Relaxed structures from a DFT study of these cases:
- an inhibitor layer of acetylacetone (enol) (bound by Hacac + H* → C5H7O2* + H2) on Si(100)-(2×1), with one H on each dimer atom
- a full inhibitor layer of acetylacetone (enol) (bound by Hacac + H* → C5H7O2* + H2) on Si(100)-(2×1), with one H on each dimer atom

They can include metastable forms and reference structures, such as a clean host or a free molecule. Learned potentials proposed many of the starting structures, and made any amorphous part.

A slab (C30H60O12Si56), relaxed in r2SCAN+rVV10 with the first 32 atoms held:
158
Lattice="10.8715 0 0 0 10.8715 0 0 0 30" pbc="T T F"
H 0.806 0.806 6.005
H 6.239 0.804 6
H 1.912 1.912 6.005
H 7.35 1.914 6
H 3.524 3.524 6.005
H 8.957 3.522 6
H 4.63 4.63 6.005
H 10.068 4.632 6
H 0.804 6.239 6
H 6.242 6.242 6.005
H 7.348 7.348 6.005
H 1.914 7.35 6
H 3.522 8.957 6
H 8.959 8.959 6.005
H 4.632 10.068 6
H 10.066 10.066 6.005
Si 0 0 6.928
Si 5.436 0 6.928
Si 2.718 2.718 6.928
Si 8.154 2.718 6.928
Si 0 5.436 6.928
Si 5.436 5.436 6.928
Si 2.718 8.154 6.928
Si 8.154 8.154 6.928
Si 4.077 1.359 8.287
Si 9.513 1.359 8.287
Si 1.359 4.077 8.287
Si 6.795 4.077 8.287
Si 4.077 6.795 8.287
Si 9.513 6.795 8.287
Si 1.359 9.513 8.287
Si 6.795 9.513 8.287
Si 8.129 0.025 9.639
Si 0.022 2.705 9.64
Si 5.445 2.698 9.646
Si 8.164 5.413 9.618
Si 2.693 5.463 9.648
Si 0.03 8.138 9.637
Si 5.394 8.184 9.654
Si 2.737 10.862 9.665
Si 4.041 4.055 10.935
Si 6.766 6.768 10.902
Si 9.545 9.542 10.907
Si 1.399 1.37 11.011
Si 9.531 4.061 10.982
Si 6.765 1.341 11.07
Si 1.384 6.831 11.08
Si 4.051 9.522 11.115
Si 8.124 8.187 12.135
Si 5.423 5.375 12.236
Si 0.067 10.822 12.309
Si 8.239 2.662 12.355
Si 2.707 2.785 12.389
Si 10.834 5.455 12.358
Si 5.355 0.058 12.522
Si 2.73 8.153 12.564
Si 6.834 4.058 13.566
Si 9.423 6.886 13.559
Si 6.835 9.455 13.622
Si 9.617 1.276 13.703
Si 1.313 4.15 13.754
Si 4.195 6.671 13.756
Si 3.963 1.489 13.925
Si 1.299 9.558 13.918
Si 7.671 5.908 14.719
Si 6.069 7.599 14.83
Si 8.615 10.337 14.837
Si 10.236 8.585 14.946
Si 0.435 2.343 15.005
Si 5.535 2.848 15.094
Si 2.762 5.421 15.149
Si 2.098 0.607 15.15
H 8.987 3.623 15.269
H 0.226 6.036 15.535
H 8.381 2.088 15.886
H 4.037 9.26 15.939
H 5.476 10.29 15.908
O 6.201 1.68 16.079
O 5.352 4.152 16.084
O 2.433 6.772 16.091
C 8.665 3.101 16.175
O 2.891 4.195 16.236
H 7.932 5.705 16.161
H 8.25 10.643 16.237
H 10.671 0.257 16.348
H 9.783 5.223 16.357
C 10.692 5.79 16.514
O 6.158 7.776 16.501
O 0.089 2.745 16.638
H 7.791 3.594 16.583
O 10.188 8.151 16.574
C 4.805 9.73 16.569
O 2.311 0.364 16.811
H 0.526 5.165 17.055
C 9.759 3.039 17.16
C 10.368 7.018 17.278
C 5.588 8.699 17.287
H 4.346 10.434 17.256
C 10.835 0.082 17.41
C 6.148 1.812 17.458
C 4.996 4.075 17.477
C 2.632 6.755 17.46
C 3.43 4.339 17.57
H 1.446 8.513 17.668
H 10.464 9.963 17.66
C 1.387 0.228 17.793
H 5.512 6.139 17.802
H 6.886 10.689 17.804
H 10.221 0.772 17.985
H 3.035 2.292 18.023
H 3.153 8.759 17.98
C 5.484 2.793 18.069
H 6.839 5.017 18.064
C 3.086 5.688 18.12
C 2.331 8.059 18.103
C 6.96 0.821 18.205
H 8.016 1.103 18.18
C 5.768 5.162 18.188
C 2.776 3.274 18.409
H 1.699 3.395 18.411
C 9.442 3.283 18.46
H 8.404 3.582 18.563
C 10.278 6.966 18.624
C 5.75 8.722 18.632
H 10.496 5.991 19.045
C 1.689 0.19 19.112
O 7.422 7.092 19.13
H 5.205 9.52 19.118
H 6.638 0.798 19.245
H 5.47 2.747 19.151
H 3.204 5.801 19.191
H 2.165 7.933 19.171
O 4.049 0.365 19.267
H 5.553 5.141 19.257
O 9.597 9.145 19.297
H 3.122 3.335 19.443
C 6.655 7.975 19.49
C 9.962 8.012 19.583
H 0.812 0.111 19.744
C 10.117 3.193 19.747
C 2.941 0.348 19.805
O 0.342 2.695 19.951
H 8.765 4.649 20.62
C 9.284 3.728 20.895
C 6.648 8.433 20.934
C 10.145 7.61 21.03
H 7.288 9.318 21.009
H 8.513 2.989 21.139
H 0.299 7.271 21.203
C 2.816 0.526 21.3
H 9.487 6.771 21.266
H 5.65 8.718 21.269
H 2.213 1.413 21.507
H 7.061 7.656 21.575
H 9.917 8.451 21.682
H 2.286 10.549 21.741
H 3.802 0.622 21.75
H 9.911 3.879 21.771

A slab (C30H60O12Si56), relaxed in r2SCAN+rVV10 with the first 32 atoms held:
158
Lattice="10.8715 0 0 0 10.8715 0 0 0 30" pbc="T T F"
H 0.806 0.806 6.005
H 6.239 0.804 6
H 1.912 1.912 6.005
H 7.35 1.914 6
H 3.524 3.524 6.005
H 8.957 3.522 6
H 4.63 4.63 6.005
H 10.068 4.632 6
H 0.804 6.239 6
H 6.242 6.242 6.005
H 7.348 7.348 6.005
H 1.914 7.35 6
H 3.522 8.957 6
H 8.959 8.959 6.005
H 4.632 10.068 6
H 10.066 10.066 6.005
Si 0 0 6.928
Si 5.436 0 6.928
Si 2.718 2.718 6.928
Si 8.154 2.718 6.928
Si 0 5.436 6.928
Si 5.436 5.436 6.928
Si 2.718 8.154 6.928
Si 8.154 8.154 6.928
Si 4.077 1.359 8.287
Si 9.513 1.359 8.287
Si 1.359 4.077 8.287
Si 6.795 4.077 8.287
Si 4.077 6.795 8.287
Si 9.513 6.795 8.287
Si 1.359 9.513 8.287
Si 6.795 9.513 8.287
Si 8.136 0.019 9.643
Si 0.016 2.717 9.613
Si 5.461 2.684 9.647
Si 8.142 5.425 9.646
Si 2.689 5.464 9.634
Si 0.014 8.144 9.65
Si 5.41 8.19 9.643
Si 2.744 10.843 9.672
Si 4.042 4.052 10.898
Si 9.519 9.536 10.947
Si 1.359 1.357 10.961
Si 9.525 4.041 10.973
Si 6.748 6.81 10.951
Si 6.798 1.338 11.085
Si 1.379 6.821 11.069
Si 4.108 9.515 11.119
Si 5.369 5.391 12.228
Si 8.106 8.212 12.248
Si 0.024 0.001 12.311
Si 2.698 2.743 12.291
Si 10.811 5.446 12.341
Si 8.296 2.619 12.391
Si 2.775 8.121 12.516
Si 5.425 0.043 12.555
Si 6.933 4.174 13.446
Si 1.223 3.985 13.638
Si 9.492 6.915 13.604
Si 4.044 1.572 13.824
Si 4.061 6.558 13.823
Si 6.817 9.439 13.828
Si 1.435 9.649 13.757
Si 9.51 1.126 13.853
Si 7.686 5.983 14.721
Si 10.522 8.612 14.829
Si 5.646 2.977 14.898
Si 5.916 7.514 14.911
Si 0.433 2.193 14.953
Si 2.259 0.648 15.067
Si 2.564 5.117 15.127
Si 8.659 10.08 15.214
H 9.16 3.875 15.383
O 6.413 1.68 15.624
H 3.888 9.289 15.626
H 3.101 7.732 15.808
H 8.538 2.383 16.09
O 3.113 3.888 16.088
O 5.598 4.136 16.085
H 7.927 5.661 16.124
O 1.636 6.009 16.208
H 0.048 8.094 16.157
C 8.909 3.384 16.329
O 8.284 8.457 16.32
H 0.252 10.617 16.331
C 3.521 8.568 16.363
H 6.202 10.238 16.405
O 0.252 2.6 16.612
O 5.693 7.625 16.61
O 8.514 0.134 16.689
O 2.646 0.453 16.743
H 8.106 3.923 16.815
C 5.869 1.421 16.863
H 2.726 9.014 16.941
C 10.092 3.229 17.188
C 4.632 8.129 17.241
H 4.665 10.628 17.191
C 5.725 10.85 17.166
C 5.149 3.806 17.398
C 3.596 4.105 17.424
H 9.585 6.48 17.415
C 0.427 10.677 17.403
C 2.14 6.151 17.483
C 8.522 8.295 17.566
C 1.845 0.05 17.742
C 5.386 2.363 17.678
H 10.731 0.645 17.793
H 1.137 8.028 17.832
C 3.174 5.441 17.944
H 0.057 9.772 17.87
H 3.054 2.114 18.025
H 7.919 6.327 17.987
C 8.44 10.673 17.965
H 5.822 5.725 18.136
C 8.822 6.929 18.053
H 6.09 10.573 18.149
H 1.809 3.34 18.246
C 2.866 3.131 18.33
C 1.383 7.099 18.342
C 5.886 4.673 18.402
C 8.529 9.387 18.432
H 7.876 1.795 18.459
C 10.087 3.678 18.473
H 6.933 4.372 18.455
H 5.045 1.997 18.633
H 0.443 6.629 18.633
C 4.527 8.282 18.588
H 9.267 4.35 18.702
C 8.329 0.925 18.926
H 3.504 5.674 18.948
H 3.595 8.737 18.892
H 9.138 6.948 19.094
C 2.136 10.785 19.068
H 1.945 7.317 19.248
H 9.327 1.196 19.287
H 3.178 3.255 19.37
H 5.467 4.537 19.401
O 6.568 7.522 19.53
H 8.552 9.217 19.498
C 10.863 3.275 19.637
H 1.238 10.513 19.612
O 4.395 0.416 19.684
C 5.435 7.978 19.664
H 7.733 0.617 19.786
O 0.361 2.119 19.821
C 3.218 0.245 19.977
H 1.175 4.872 20.36
C 0.273 4.335 20.672
H 10.34 5.068 20.743
C 4.922 8.287 21.056
H 3.85 8.102 21.155
H 5.087 9.349 21.257
C 2.767 0.373 21.417
H 1.991 1.14 21.481
H 0.46 3.877 21.643
H 5.476 7.701 21.787
H 2.315 10.31 21.761
H 3.614 0.626 22.05

A slab (C30H60O12Si56), relaxed in r2SCAN+rVV10 with the first 32 atoms held:
158
Lattice="10.8715 0 0 0 10.8715 0 0 0 30" pbc="T T F"
H 0.806 0.806 6.005
H 6.239 0.804 6
H 1.912 1.912 6.005
H 7.35 1.914 6
H 3.524 3.524 6.005
H 8.957 3.522 6
H 4.63 4.63 6.005
H 10.068 4.632 6
H 0.804 6.239 6
H 6.242 6.242 6.005
H 7.348 7.348 6.005
H 1.914 7.35 6
H 3.522 8.957 6
H 8.959 8.959 6.005
H 4.632 10.068 6
H 10.066 10.066 6.005
Si 0 0 6.928
Si 5.436 0 6.928
Si 2.718 2.718 6.928
Si 8.154 2.718 6.928
Si 0 5.436 6.928
Si 5.436 5.436 6.928
Si 2.718 8.154 6.928
Si 8.154 8.154 6.928
Si 4.077 1.359 8.287
Si 9.513 1.359 8.287
Si 1.359 4.077 8.287
Si 6.795 4.077 8.287
Si 4.077 6.795 8.287
Si 9.513 6.795 8.287
Si 1.359 9.513 8.287
Si 6.795 9.513 8.287
Si 0.014 2.723 9.623
Si 5.452 2.694 9.64
Si 8.152 5.422 9.622
Si 0.018 8.139 9.639
Si 5.402 8.183 9.645
Si 8.123 0.026 9.659
Si 2.705 5.454 9.664
Si 2.749 10.846 9.654
Si 1.414 1.388 10.945
Si 6.747 6.77 10.919
Si 9.514 9.512 10.932
Si 4.09 4.057 10.953
Si 9.517 4.066 10.976
Si 6.756 1.361 11.094
Si 1.361 6.818 11.077
Si 4.084 9.517 11.109
Si 0.056 0.009 12.214
Si 8.08 8.154 12.202
Si 2.755 2.742 12.342
Si 5.463 5.369 12.303
Si 8.207 2.719 12.384
Si 10.798 5.447 12.368
Si 2.756 8.124 12.509
Si 5.369 0.057 12.551
Si 9.556 1.262 13.639
Si 1.297 4.046 13.64
Si 9.382 6.85 13.635
Si 6.92 4.156 13.718
Si 6.812 9.444 13.708
Si 1.367 9.647 13.726
Si 4.136 6.597 13.787
Si 4.014 1.521 13.949
Si 10.394 8.63 14.71
Si 8.676 10.325 14.831
Si 0.377 2.26 14.882
Si 5.926 7.626 14.922
Si 7.648 6.016 15.036
Si 2.096 0.632 15.09
Si 5.58 2.927 15.147
Si 2.673 5.222 15.146
H 3.422 8.266 15.34
H 9.583 4.609 15.536
H 0.398 5.007 15.64
H 3.999 9.883 15.744
H 10.774 8.073 16.025
O 6.409 1.86 16.098
O 5.216 4.214 16.123
O 2.77 3.917 16.167
C 10.387 4.835 16.245
O 2.091 6.423 16.158
C 3.593 8.954 16.163
H 8.393 10.673 16.238
H 8.291 8.233 16.291
O 10.777 2.515 16.481
O 5.697 7.947 16.569
H 2.641 9.146 16.63
O 7.849 5.764 16.71
H 0.2 9.737 16.712
O 2.317 0.46 16.766
H 10.169 5.743 16.786
H 10.473 0.505 17.03
C 10.54 3.671 17.127
C 4.572 8.43 17.127
C 8.403 8.053 17.356
C 0.155 10.539 17.446
C 6.235 1.92 17.479
C 3.228 4.04 17.535
C 4.82 4.049 17.503
C 1.997 6.249 17.525
C 8.219 6.614 17.692
H 9.384 8.407 17.664
C 1.535 0.064 17.79
H 4.851 6.155 17.884
H 1.391 8.275 17.919
H 7.649 8.63 17.891
H 6.717 10.755 17.861
H 8.079 1.025 18.02
H 3.29 1.96 17.957
C 5.474 2.833 18.082
H 0.103 7.088 18.066
C 7.009 0.883 18.196
H 1.7 2.713 18.244
C 2.582 5.236 18.158
H 6.365 5.298 18.224
C 1.169 7.259 18.236
C 2.773 2.838 18.313
C 5.296 5.25 18.276
H 10.483 10.194 18.32
C 4.318 8.459 18.449
C 10.444 3.777 18.464
H 3.32 8.793 18.687
H 10.348 4.794 18.817
C 8.374 6.289 19.005
C 1.932 0.005 19.092
O 4.288 0.278 19.174
O 10.145 1.566 19.246
H 5.44 2.759 19.16
H 2.462 5.203 19.234
H 6.825 0.949 19.264
H 5 5.143 19.322
H 1.347 7.19 19.31
H 3.041 2.985 19.363
O 7.863 3.987 19.399
C 10.384 2.741 19.479
H 8.598 7.168 19.599
C 5.152 8.197 19.607
O 6.373 8.227 19.614
C 3.207 0.255 19.742
C 8.041 5.123 19.813
H 1.11 10.66 19.763
H 3.979 6.883 20.814
C 10.639 3.181 20.905
C 4.385 7.898 20.878
H 10.707 4.263 21.019
H 3.534 8.572 20.998
C 3.137 0.483 21.241
H 0.712 2.735 21.231
C 7.878 5.444 21.285
H 2.894 1.535 21.421
H 7.084 6.188 21.403
H 9.851 2.788 21.547
H 4.108 0.277 21.689
H 8.786 5.899 21.69
H 5.044 7.967 21.742
H 2.358 10.762 21.724
H 7.637 4.539 21.838

A slab (C15H42O6Si56), relaxed in r2SCAN+rVV10 with the first 32 atoms held:
119
Lattice="10.8715 0 0 0 10.8715 0 0 0 30" pbc="T T F"
H 0.806 0.806 6.005
H 6.239 0.804 6
H 1.912 1.912 6.005
H 7.35 1.914 6
H 3.524 3.524 6.005
H 8.957 3.522 6
H 4.63 4.63 6.005
H 10.068 4.632 6
H 0.804 6.239 6
H 6.242 6.242 6.005
H 7.348 7.348 6.005
H 1.914 7.35 6
H 3.522 8.957 6
H 8.959 8.959 6.005
H 4.632 10.068 6
H 10.066 10.066 6.005
Si 0 0 6.928
Si 5.436 0 6.928
Si 2.718 2.718 6.928
Si 8.154 2.718 6.928
Si 0 5.436 6.928
Si 5.436 5.436 6.928
Si 2.718 8.154 6.928
Si 8.154 8.154 6.928
Si 4.077 1.359 8.287
Si 9.513 1.359 8.287
Si 1.359 4.077 8.287
Si 6.795 4.077 8.287
Si 4.077 6.795 8.287
Si 9.513 6.795 8.287
Si 1.359 9.513 8.287
Si 6.795 9.513 8.287
Si 8.127 0.027 9.642
Si 5.451 2.697 9.647
Si 10.854 2.74 9.641
Si 8.18 5.413 9.641
Si 2.696 5.455 9.645
Si 0.023 8.128 9.643
Si 5.414 8.176 9.645
Si 2.746 10.848 9.642
Si 1.371 1.364 10.914
Si 4.063 4.069 10.933
Si 6.791 6.784 10.917
Si 9.509 9.513 10.911
Si 6.784 1.356 11.082
Si 9.52 4.079 11.076
Si 1.362 6.793 11.083
Si 4.083 9.519 11.084
Si 0.014 0 12.214
Si 5.435 5.422 12.24
Si 8.139 8.162 12.224
Si 2.706 2.71 12.27
Si 5.415 0.022 12.5
Si 8.154 2.722 12.46
Si 0.004 5.433 12.487
Si 2.725 8.154 12.473
Si 9.579 1.278 13.683
Si 6.736 4.141 13.724
Si 4.14 6.703 13.715
Si 9.443 6.89 13.703
Si 6.858 9.449 13.721
Si 1.311 9.609 13.707
Si 4.043 1.501 13.774
Si 1.427 4.005 13.767
Si 2.252 0.521 14.944
Si 0.477 2.177 14.943
Si 3.265 4.894 14.94
Si 7.65 5.965 14.91
Si 5.932 7.643 14.918
Si 10.377 8.682 14.907
Si 8.667 10.368 14.914
Si 5.072 3.236 15.131
H 10.361 4.978 15.828
O 5.743 1.823 16.072
H 2.881 5.394 16.3
H 8.017 5.622 16.318
H 5.568 7.989 16.332
H 10.727 8.289 16.309
H 8.346 10.759 16.31
O 2.735 10.573 16.365
O 10.743 2.383 16.516
O 5.526 4.289 16.588
O 2.845 2.434 16.784
H 0.93 4.841 16.819
C 10.711 4.763 16.843
H 5.635 10.399 17.015
C 5.777 1.623 17.348
C 10.312 3.391 17.258
H 10.304 5.519 17.511
H 1.599 8.642 17.723
C 2.448 10.582 17.653
C 5.958 0.216 17.794
C 5.621 3.982 17.834
H 7.021 0.038 17.993
C 2.52 2.166 17.953
H 3.327 8.695 18.026
C 2.383 9.21 18.23
C 5.691 2.666 18.267
C 2.284 0.832 18.413
O 9.382 0.802 18.433
C 9.582 3.175 18.39
H 2.647 4.227 18.513
H 6.529 5.771 18.498
H 4.781 5.758 18.629
H 5.406 0.035 18.717
C 5.675 5.143 18.766
H 9.302 4.062 18.944
C 9.185 1.897 18.95
C 2.39 3.273 18.969
H 5.743 2.445 19.323
H 1.364 3.31 19.346
H 2.192 9.226 19.301
H 2.021 0.69 19.454
H 3.046 3.083 19.822
H 5.756 4.833 19.806
C 8.522 1.968 20.318
H 7.886 1.095 20.461
H 7.951 2.886 20.463
H 9.304 1.942 21.084
